Relaxed structures from a DFT study of interstitial H near the interface of Si3N4 on Si(001)

They can include metastable forms and reference structures, such as a clean host or a free molecule. Learned potentials proposed many of the starting structures, and made any amorphous part.

A periodic cell (H19N72Si163, net moment 1 μB), relaxed in r2SCAN:
254
Lattice="11.5491 0 0 0 11.5491 0 0.5542 0.4135 28.1478" pbc="T T T"
N 6.865 3.529 0.032
Si 6.569 8.948 0.046
N 11.405 5.028 0.094
N 6.565 10.636 0.129
H 0.108 5.993 0.274
N 4.041 3.937 0.469
N 4.162 0.22 0.578
Si 9.719 0.457 0.802
Si 9.926 4.556 0.981
Si 9.724 8.467 0.972
Si 2.483 3.461 1.148
Si 5.644 3.797 1.217
Si 2.553 11.518 1.241
Si 2.817 7.722 1.327
Si 5.651 11.411 1.417
Si 5.213 7.831 1.546
Si 9.969 2.367 2.222
Si 2.126 5.662 2.346
Si 9.771 6.387 2.378
Si 5.886 5.806 2.511
Si 9.633 10.203 2.486
Si 5.994 1.915 2.58
Si 2.164 9.634 2.577
Si 2.268 1.804 2.707
Si 5.717 9.673 2.932
Si 8.036 2.158 3.729
Si 0.184 6.051 3.704
Si 0.201 2.143 3.792
Si 7.874 6.046 3.774
Si 0.1 9.878 3.77
Si 3.966 5.767 3.89
Si 7.826 9.843 3.955
Si 4.146 1.925 4.058
Si 3.84 9.729 4.221
Si 0.18 4.104 5.113
Si 7.927 4.075 5.12
Si 0.165 7.921 5.145
Si 0.163 0.218 5.197
Si 7.891 0.264 5.229
Si 7.85 7.881 5.246
Si 4.044 3.922 5.303
Si 3.946 7.695 5.32
Si 4.002 0.116 5.495
Si 9.825 4.053 6.52
Si 9.806 0.172 6.603
Si 2.06 4.025 6.566
Si 6.015 4.025 6.563
Si 2.018 7.84 6.616
Si 5.926 7.831 6.602
Si 9.807 7.853 6.557
Si 2.01 0.195 6.691
Si 6.008 0.178 6.687
Si 9.807 2.143 7.919
Si 9.809 5.942 7.94
Si 2.034 2.145 7.987
Si 5.97 2.139 7.981
Si 2.049 5.925 7.961
Si 5.96 5.924 7.962
Si 5.965 9.748 7.977
Si 2.062 9.76 7.978
Si 9.801 9.761 7.955
Si 4.001 2.145 9.297
Si 7.902 2.141 9.317
Si 4 5.948 9.29
Si 7.88 5.94 9.312
Si 11.708 5.924 9.341
Si 7.877 9.73 9.341
Si 4.012 9.765 9.309
Si 11.682 2.141 9.351
Si 11.711 9.737 9.356
Si 4.008 0.176 10.598
Si 7.883 0.175 10.603
Si 11.709 0.167 10.63
Si 3.989 4.059 10.684
Si 7.872 4.058 10.713
Si 11.712 4.051 10.743
Si 4.005 7.837 10.703
Si 7.863 7.809 10.739
Si 11.721 7.809 10.75
Si 5.942 0.213 11.923
Si 2.096 0.195 11.963
Si 5.906 4.074 12.042
Si 9.788 11.663 11.967
Si 2.103 4.066 12.104
Si 9.79 4.062 12.085
Si 2.111 7.823 12.13
Si 5.91 7.817 12.101
Si 9.787 7.771 12.106
Si 5.875 2.117 13.313
Si 9.795 2.051 13.263
Si 2.064 9.849 13.341
Si 5.969 9.859 13.276
Si 2.137 2.089 13.364
Si 9.783 9.748 13.35
Si 2.135 5.918 13.607
Si 5.875 5.9 13.56
Si 9.796 5.903 13.586
Si 7.84 1.999 14.532
Si 11.71 2.009 14.596
Si 4.044 10.005 14.578
Si 7.849 9.716 14.68
Si 11.687 9.767 14.717
Si 4.025 2.196 14.797
Si 7.809 5.818 14.912
Si 11.751 5.91 14.985
Si 4.023 5.91 15.12
Si 7.859 11.695 15.9
Si 4.116 8.204 15.975
Si 11.575 11.712 16.021
Si 3.96 0.277 16.11
Si 7.866 3.722 16.076
Si 11.714 3.778 16.097
Si 7.782 7.833 16.132
Si 11.828 7.962 16.243
Si 4.004 3.791 16.588
H 9.595 9.776 17.133
Si 9.631 0.674 17.304
Si 9.794 3.145 17.285
Si 9.736 8.289 17.313
Si 5.93 8.513 17.431
Si 2.344 8.667 17.386
Si 1.928 11.777 17.37
Si 6.191 3.175 17.651
Si 1.807 3.3 17.731
Si 5.36 11.659 18.003
N 6.207 10.127 18.053
N 2.076 10.236 18.233
N 6.3 1.54 18.489
N 1.602 1.631 18.468
N 2.772 7.43 18.544
N 5.658 7.383 18.729
H 6.96 10.117 18.752
N 9.817 3.998 18.871
N 6.667 4.318 18.943
N 1.349 4.521 18.94
H 6.412 6.715 18.863
H 11.588 7.18 18.906
H 4.356 11.603 19.111
N 4.032 5.099 19.435
Si 4.187 6.834 19.401
N 11.127 9.89 19.449
Si 9.921 11.153 19.412
Si 1.361 7.33 19.543
Si 9.822 8.711 19.619
Si 8.243 4.071 19.674
Si 11.343 4.246 19.758
Si 1.245 10.148 19.786
Si 0.781 1.363 20.048
N 8.743 10.072 20.125
N 10.667 0.867 20.235
Si 5.389 4.307 20.188
Si 6.448 1.707 20.253
Si 2.485 4.894 20.264
H 10.048 1.65 20.417
N 1.643 8.734 20.546
N 7.859 2.625 20.625
N 5.13 2.718 20.727
N 0.513 2.922 20.657
N 1.757 6.333 20.819
N 1.598 11.534 20.803
H 4.03 10.296 20.868
N 9.304 7.761 20.992
H 6.137 8.688 21.028
N 8.409 5.055 21.087
N 4.168 7.177 21.179
N 10.968 5.068 21.269
N 6.021 0.572 21.529
Si 2.592 7.73 21.528
H 6.528 5.817 21.6
Si 8.355 9.216 21.607
N 5.8 5.117 21.661
Si 9.613 6.153 21.686
N 6.629 9.22 21.745
N 3.104 4.378 21.815
N 4.005 10.405 21.885
Si 11.266 3.488 22.046
Si 8.321 3.599 22.001
Si 4.899 1.798 22.17
Si 4.299 5.709 22.211
Si 2.664 11.476 22.227
Si 5.716 10.578 22.303
N 3.183 1.578 22.364
N 9.802 2.783 22.391
H 11.604 8.769 22.49
Si 2.52 3.11 22.837
H 11.034 11.567 22.803
N 11.318 7.973 23.048
N 2.424 8.082 23.114
N 0.836 3.042 23.218
N 8.975 9.539 23.235
N 9.304 6.415 23.422
N 8.003 3.81 23.711
N 5.45 2.033 23.828
Si 9.83 8.084 23.833
N 2.109 10.84 23.805
N 10.903 11.522 23.813
N 8.234 0.945 23.864
Si 9.117 2.415 23.909
N 4.231 5.948 23.917
Si 1.117 7.431 23.932
N 6.066 10.822 24.012
N 1.369 5.789 24.089
H 4.448 7.923 24.241
Si 9.239 11.081 24.183
Si 2.681 9.25 24.317
N 3.094 3.53 24.378
Si 6.599 0.882 24.451
H 0.607 5.276 24.522
Si 8.402 5.326 24.483
Si 2.836 5.204 24.746
N 4.313 8.823 24.693
Si 11.996 2.745 24.841
Si 0.811 11.54 24.775
N 7.054 6.301 24.89
Si 5.505 5.64 25.022
N 10.29 2.509 25.078
Si 4.476 2.797 25.076
N 1.417 8.434 25.327
Si 5.568 9.768 25.293
N 1.305 1.486 25.534
N 10.109 8.396 25.557
N 5.248 4.14 25.797
N 11.957 4.087 25.901
N 8.821 10.836 25.86
N 9.123 4.883 26.016
N 11.901 10.713 26.148
N 6.586 1.007 26.196
N 3.934 1.732 26.321
Si 10.318 3.723 26.254
N 6.993 8.839 26.287
Si 11.676 9.035 26.264
Si 6.778 7.075 26.448
Si 8.831 9.223 26.358
N 2.821 5.34 26.488
N 4.757 10.577 26.527
N 5.201 6.521 26.573
Si 2.314 1.717 26.943
Si 5.045 0.632 27.005
H 4.044 10.037 26.998
Si 8.011 11.936 27.037
Si 4.449 5.065 27.075
Si 1.424 4.578 27.16
H 10.278 3.257 27.638
Si 8.589 5.08 27.684
N 7.798 6.581 27.695
Si 12.006 11.076 27.827
N 9.042 1.329 27.904
N 2.062 3.183 27.94
H 2.989 8.319 28.044
N 11.612 9.246 28.031
N 2.045 11.883 27.997
H 7.759 2.975 28.125
H 8.393 7.309 28.08
N 8.851 8.999 28.067

A periodic cell (H19N72Si163, net moment 1 μB), relaxed in r2SCAN:
254
Lattice="11.5491 0 0 0 11.5491 0 0.5542 0.4135 28.1478" pbc="T T T"
N 6.867 3.541 0.028
N 11.404 5.045 0.105
Si 6.572 8.962 0.052
N 6.565 10.649 0.131
H 0.108 6.008 0.291
N 4.044 3.946 0.473
N 4.163 0.239 0.58
Si 9.719 0.466 0.812
Si 9.924 4.567 0.985
Si 9.726 8.477 0.977
Si 2.486 3.47 1.153
Si 5.648 3.803 1.217
Si 2.555 11.527 1.241
Si 2.821 7.72 1.318
Si 5.65 11.42 1.419
Si 5.217 7.832 1.541
Si 9.972 2.374 2.224
Si 2.129 5.663 2.345
Si 9.771 6.394 2.383
Si 5.891 5.808 2.511
Si 9.634 10.206 2.491
Si 5.999 1.919 2.578
Si 2.168 9.631 2.563
Si 2.272 1.808 2.706
Si 5.717 9.673 2.927
Si 8.041 2.153 3.726
Si 0.188 6.045 3.702
Si 0.206 2.139 3.79
Si 7.877 6.04 3.776
Si 0.107 9.868 3.76
Si 3.97 5.761 3.887
Si 7.826 9.833 3.95
Si 4.151 1.921 4.054
Si 3.838 9.717 4.212
Si 0.187 4.096 5.112
Si 7.932 4.065 5.118
Si 0.173 7.913 5.139
Si 0.174 0.204 5.183
Si 7.897 0.253 5.218
Si 7.854 7.873 5.243
Si 4.05 3.914 5.3
Si 3.951 7.685 5.316
Si 4.005 0.102 5.481
Si 9.831 4.035 6.516
Si 9.815 7.839 6.547
Si 9.818 0.148 6.582
Si 2.067 4.009 6.563
Si 6.023 4.008 6.56
Si 2.024 7.825 6.612
Si 5.931 7.817 6.597
Si 2.017 0.176 6.679
Si 6.011 0.156 6.667
Si 9.823 2.11 7.896
Si 9.816 5.928 7.929
Si 9.811 9.745 7.943
Si 2.043 2.122 7.977
Si 5.975 2.108 7.962
Si 2.058 5.908 7.958
Si 5.971 5.908 7.955
Si 2.07 9.744 7.971
Si 5.971 9.734 7.967
Si 4.012 2.111 9.284
Si 7.916 2.083 9.277
Si 11.691 2.109 9.336
Si 4.013 5.925 9.282
Si 7.893 5.919 9.304
Si 11.712 5.902 9.332
Si 4.021 9.744 9.302
Si 7.886 9.709 9.326
Si 11.719 9.717 9.346
Si 7.895 3.993 10.646
Si 4.019 11.697 10.599
Si 7.894 11.688 10.604
Si 11.719 11.69 10.628
Si 4.01 4.025 10.66
Si 11.719 4.018 10.722
Si 4.02 7.815 10.692
Si 7.871 7.798 10.728
Si 11.726 7.788 10.738
Si 5.952 11.717 11.929
Si 5.955 4.005 11.977
Si 9.781 3.994 12.04
Si 9.803 11.626 11.972
Si 2.105 11.713 11.964
Si 2.118 4.03 12.068
Si 2.12 7.79 12.107
Si 5.922 7.788 12.094
Si 9.792 7.757 12.094
Si 9.81 2.013 13.27
Si 5.894 2.083 13.299
Si 2.068 9.807 13.333
Si 5.962 9.823 13.304
Si 2.145 2.067 13.352
Si 9.812 9.718 13.374
Si 5.929 5.816 13.472
Si 9.756 5.843 13.503
Si 2.146 5.877 13.563
Si 7.855 1.981 14.533
Si 11.732 1.973 14.606
Si 4.016 9.982 14.607
Si 7.868 9.705 14.687
Si 4.035 2.16 14.775
Si 11.731 9.739 14.752
Si 7.814 5.803 14.896
Si 11.695 5.817 14.855
Si 4.095 5.811 15.009
Si 4.281 8.064 15.834
Si 7.851 11.685 15.936
Si 4.006 0.273 16.138
Si 7.866 3.713 16.073
Si 11.704 3.771 16.079
Si 7.799 7.827 16.148
Si 11.753 7.8 16.13
Si 11.667 11.696 16.069
Si 4.006 3.791 16.55
Si 2.405 7.371 16.878
H 9.712 9.739 17.095
Si 9.685 0.667 17.287
Si 9.794 3.148 17.288
Si 9.76 8.255 17.337
Si 6.023 11.677 17.396
Si 2.009 0.392 17.46
Si 5.932 8.476 17.456
Si 6.17 3.2 17.644
Si 1.796 3.409 17.738
H 2.706 9.818 18.149
N 6.038 10.089 18.167
N 6.282 1.531 18.468
N 1.614 1.776 18.515
N 2.819 7.403 18.548
N 2.209 10.614 18.527
H 6.398 6.602 18.769
N 5.697 7.34 18.75
N 9.802 4.021 18.871
N 6.642 4.331 18.942
N 1.317 4.628 18.94
H 11.656 7.346 18.888
H 6.737 10.051 18.919
Si 4.225 6.82 19.435
Si 9.938 11.192 19.414
N 4.017 5.101 19.457
Si 1.413 7.461 19.549
N 11.159 9.935 19.502
Si 9.849 8.752 19.642
Si 8.223 4.086 19.67
Si 11.322 4.316 19.76
Si 1.251 10.271 19.911
Si 0.773 1.455 20.089
N 8.759 10.109 20.131
N 10.657 0.953 20.189
Si 6.425 1.692 20.226
Si 5.367 4.298 20.196
H 10.022 1.734 20.312
Si 2.449 4.964 20.281
N 1.766 8.834 20.541
N 7.829 2.64 20.62
N 5.107 2.707 20.706
N 0.51 3.013 20.67
N 1.753 6.428 20.828
H 3.987 10.343 20.894
N 9.294 7.795 20.996
N 1.503 11.642 20.961
N 8.389 5.077 21.082
H 6.12 8.67 21.076
N 4.19 7.197 21.196
N 10.949 5.132 21.274
N 6.011 0.583 21.527
H 6.529 5.785 21.611
Si 2.626 7.786 21.553
Si 8.35 9.248 21.608
N 5.783 5.103 21.674
Si 9.585 6.187 21.685
N 6.622 9.249 21.747
N 3.075 4.43 21.825
N 3.982 10.455 21.911
Si 8.302 3.618 21.996
Si 11.252 3.553 22.058
Si 4.904 1.82 22.176
Si 4.296 5.723 22.226
Si 5.702 10.601 22.31
Si 2.653 11.538 22.295
N 3.192 1.627 22.4
N 9.794 2.822 22.384
H 11.603 8.843 22.545
Si 2.511 3.155 22.85
H 11.05 11.602 22.815
N 11.321 8.015 23.058
N 2.43 8.124 23.136
N 0.826 3.086 23.224
N 8.973 9.568 23.237
N 9.294 6.448 23.422
N 7.995 3.837 23.71
N 5.459 2.062 23.831
Si 9.827 8.113 23.837
N 10.905 11.545 23.823
N 8.235 0.973 23.864
Si 9.114 2.446 23.904
N 4.23 5.976 23.928
Si 1.119 7.467 23.941
N 2.118 10.875 23.858
N 6.065 10.848 24.019
N 1.366 5.825 24.104
Si 9.239 11.107 24.185
H 4.451 7.945 24.255
N 3.09 3.565 24.389
Si 2.687 9.281 24.351
Si 6.603 0.907 24.457
H 0.605 5.316 24.546
Si 8.398 5.353 24.484
N 4.32 8.844 24.71
Si 11.992 2.775 24.846
Si 2.833 5.238 24.762
Si 0.801 11.567 24.8
N 7.05 6.325 24.894
Si 5.504 5.662 25.032
N 10.286 2.54 25.073
Si 4.474 2.821 25.079
N 1.417 8.462 25.344
Si 5.576 9.791 25.302
N 1.295 1.516 25.546
N 10.107 8.418 25.561
N 5.247 4.161 25.803
N 11.954 4.114 25.91
N 8.815 10.857 25.86
N 9.121 4.909 26.015
N 6.588 1.032 26.202
N 11.88 10.738 26.166
N 3.931 1.751 26.32
Si 10.313 3.748 26.254
N 6.995 8.858 26.29
Si 11.671 9.057 26.276
Si 8.829 9.245 26.361
N 2.821 5.365 26.503
Si 6.779 7.095 26.455
N 4.76 10.6 26.532
N 5.202 6.54 26.584
Si 2.312 1.737 26.948
Si 8.011 0.405 27.041
Si 5.045 0.656 27.008
H 4.058 10.054 27.014
Si 4.449 5.084 27.084
Si 1.423 4.598 27.171
H 10.262 3.268 27.633
Si 8.589 5.098 27.686
N 7.799 6.599 27.7
Si 12.005 11.091 27.843
N 9.046 1.34 27.911
N 2.062 3.2 27.944
H 2.995 8.31 28.034
N 11.617 9.257 28.042
N 2.045 11.899 27.998
H 7.765 2.988 28.12
H 8.398 7.325 28.081
N 8.854 9.015 28.07

A periodic cell (H19N72Si163, net moment 1 μB), relaxed in r2SCAN:
254
Lattice="11.5491 0 0 0 11.5491 0 0.5542 0.4135 28.1478" pbc="T T T"
N 6.863 3.531 0.028
Si 6.562 8.95 0.04
N 11.402 5.026 0.09
N 6.556 10.639 0.117
H 0.11 5.989 0.271
N 4.039 3.931 0.464
N 4.158 0.222 0.569
Si 9.714 0.458 0.796
Si 9.923 4.559 0.978
Si 9.717 8.469 0.971
Si 2.481 3.458 1.144
Si 5.642 3.798 1.213
Si 2.55 11.518 1.235
Si 2.815 7.724 1.328
Si 5.647 11.415 1.409
Si 5.212 7.834 1.544
Si 9.967 2.369 2.217
Si 2.127 5.662 2.345
Si 9.77 6.39 2.375
Si 5.886 5.808 2.507
Si 9.632 10.206 2.483
Si 5.994 1.917 2.576
Si 2.165 9.638 2.576
Si 2.268 1.804 2.705
Si 5.719 9.679 2.927
Si 8.037 2.162 3.726
Si 0.185 6.056 3.701
Si 0.201 2.148 3.788
Si 7.874 6.051 3.772
Si 0.101 9.884 3.768
Si 3.969 5.772 3.888
Si 7.826 9.849 3.953
Si 4.147 1.93 4.055
Si 3.843 9.735 4.219
Si 0.184 4.109 5.111
Si 7.931 4.079 5.118
Si 0.169 7.926 5.143
Si 0.166 0.224 5.195
Si 7.895 0.27 5.228
Si 7.854 7.887 5.242
Si 4.05 3.927 5.301
Si 3.953 7.701 5.318
Si 4.008 0.122 5.494
Si 9.83 4.06 6.519
Si 9.811 0.18 6.603
Si 2.066 4.031 6.563
Si 6.022 4.032 6.563
Si 2.025 7.848 6.614
Si 5.933 7.84 6.601
Si 9.811 7.86 6.555
Si 2.015 0.203 6.689
Si 6.015 0.187 6.687
Si 9.814 2.152 7.92
Si 9.816 5.95 7.938
Si 5.98 2.148 7.984
Si 2.042 2.154 7.987
Si 2.059 5.933 7.959
Si 5.97 5.933 7.961
Si 2.071 9.768 7.976
Si 5.976 9.756 7.978
Si 9.809 9.769 7.954
Si 4.011 2.156 9.298
Si 7.913 2.151 9.322
Si 11.717 5.933 9.336
Si 4.012 5.958 9.29
Si 7.89 5.95 9.313
Si 7.889 9.74 9.344
Si 4.023 9.775 9.309
Si 11.691 2.152 9.351
Si 11.721 9.746 9.353
Si 4.022 0.186 10.598
Si 7.898 0.184 10.609
Si 11.722 0.177 10.627
Si 4.002 4.071 10.684
Si 7.884 4.07 10.718
Si 11.722 4.064 10.742
Si 4.019 7.848 10.703
Si 7.878 7.819 10.743
Si 11.734 7.817 10.746
Si 5.954 0.222 11.927
Si 2.109 0.206 11.96
Si 5.918 4.084 12.048
Si 9.808 11.673 11.971
Si 2.116 4.083 12.101
Si 9.805 4.079 12.089
Si 2.122 7.833 12.126
Si 5.923 7.829 12.104
Si 9.807 7.783 12.107
Si 5.89 2.125 13.319
Si 9.819 2.066 13.262
Si 2.078 9.858 13.335
Si 5.985 9.87 13.282
Si 2.154 2.104 13.355
Si 9.812 9.757 13.355
Si 2.145 5.933 13.608
Si 5.884 5.912 13.564
Si 9.814 5.921 13.597
Si 7.871 2.021 14.525
Si 11.742 2.027 14.599
Si 4.051 10.007 14.575
Si 7.879 9.731 14.674
Si 11.722 9.785 14.731
Si 4.03 2.204 14.797
Si 7.819 5.844 14.915
Si 11.771 5.931 15
Si 4.029 5.926 15.124
Si 7.909 11.715 15.909
Si 4.117 8.219 15.989
Si 11.605 11.738 16.001
Si 4.082 0.279 16.1
Si 7.881 3.743 16.071
Si 11.73 3.792 16.102
Si 7.774 7.859 16.144
Si 11.844 7.989 16.261
Si 4.004 3.805 16.583
H 9.603 9.787 17.138
Si 9.708 0.693 17.295
Si 9.808 3.162 17.283
Si 9.737 8.299 17.309
Si 2.357 8.703 17.413
Si 6.1 11.704 17.355
Si 5.915 8.531 17.463
Si 6.193 3.219 17.638
Si 1.812 3.29 17.738
Si 2.764 0.305 18.055
N 6.1 10.138 18.158
N 2.117 10.242 18.301
N 6.327 1.554 18.435
N 1.65 1.645 18.516
N 2.764 7.437 18.556
N 5.654 7.39 18.749
H 6.389 6.692 18.835
N 9.812 4.006 18.871
N 6.662 4.34 18.939
N 1.342 4.52 18.939
H 11.577 7.157 18.906
H 6.802 10.097 18.907
H 3.84 0.451 19.077
N 4.026 5.101 19.43
Si 4.177 6.837 19.41
N 11.116 9.878 19.437
Si 9.92 11.149 19.401
Si 1.347 7.318 19.546
Si 9.806 8.706 19.614
Si 8.235 4.069 19.67
Si 11.336 4.254 19.761
Si 1.217 10.13 19.811
Si 0.767 1.368 20.061
N 8.738 10.075 20.123
N 10.658 0.866 20.23
Si 6.429 1.681 20.201
Si 5.38 4.302 20.178
Si 2.481 4.885 20.258
H 10.033 1.643 20.417
N 7.833 2.619 20.61
N 1.596 8.713 20.573
N 5.116 2.702 20.681
N 0.492 2.926 20.66
N 1.751 6.318 20.82
N 1.573 11.526 20.815
H 4.012 10.287 20.856
N 9.291 7.758 20.989
H 6.126 8.657 21.04
N 8.396 5.048 21.087
N 4.156 7.171 21.187
N 10.954 5.072 21.272
N 5.999 0.558 21.493
Si 2.574 7.715 21.535
H 6.526 5.788 21.603
Si 8.346 9.213 21.603
N 5.786 5.099 21.66
Si 9.596 6.149 21.685
N 6.62 9.212 21.738
N 3.102 4.365 21.807
N 3.989 10.395 21.873
Si 11.247 3.492 22.048
Si 8.3 3.587 21.993
Si 4.89 1.793 22.139
Si 4.291 5.699 22.21
Si 2.655 11.469 22.229
N 3.173 1.572 22.349
Si 5.702 10.57 22.284
N 9.785 2.776 22.382
H 11.598 8.748 22.475
Si 2.508 3.103 22.83
H 11.03 11.562 22.799
N 11.31 7.966 23.053
N 2.415 8.072 23.121
N 0.823 3.038 23.215
N 8.967 9.536 23.231
N 9.289 6.414 23.419
N 7.99 3.805 23.707
N 5.442 2.029 23.803
Si 9.82 8.081 23.831
N 2.103 10.834 23.806
N 10.896 11.519 23.809
N 8.225 0.94 23.852
Si 9.105 2.411 23.903
N 4.222 5.94 23.914
Si 1.106 7.425 23.938
N 6.054 10.82 23.995
N 1.359 5.782 24.09
H 4.443 7.92 24.234
Si 9.232 11.078 24.176
Si 2.673 9.242 24.32
Si 6.589 0.879 24.435
N 3.084 3.522 24.37
H 0.598 5.267 24.521
Si 8.391 5.322 24.478
Si 2.828 5.196 24.743
N 4.308 8.818 24.689
Si 11.986 2.739 24.838
Si 0.804 11.535 24.772
N 7.043 6.298 24.885
Si 5.497 5.635 25.017
N 10.278 2.506 25.071
Si 4.47 2.79 25.061
N 1.409 8.428 25.332
Si 5.563 9.767 25.282
N 1.297 1.481 25.53
N 10.1 8.393 25.556
N 5.242 4.132 25.788
N 11.948 4.078 25.902
N 8.814 10.834 25.853
N 9.116 4.881 26.01
N 11.892 10.71 26.146
N 6.58 1.006 26.18
Si 10.307 3.718 26.249
N 3.928 1.727 26.308
N 6.986 8.837 26.28
Si 11.667 9.033 26.264
Si 6.769 7.073 26.443
Si 8.823 9.222 26.354
N 2.816 5.331 26.484
N 4.752 10.576 26.516
N 5.194 6.513 26.569
Si 2.31 1.713 26.936
Si 5.04 0.631 26.995
H 4.045 10.032 26.992
Si 8.005 11.937 27.026
Si 4.444 5.056 27.069
Si 1.418 4.571 27.158
H 10.26 3.254 27.633
Si 8.586 5.083 27.679
N 7.793 6.582 27.688
Si 12.001 11.075 27.824
N 9.036 1.327 27.897
N 2.059 3.177 27.937
H 2.984 8.322 28.047
N 11.605 9.246 28.031
N 2.041 11.88 27.993
H 7.756 2.976 28.12
H 8.385 7.312 28.073
N 8.844 9.001 28.064
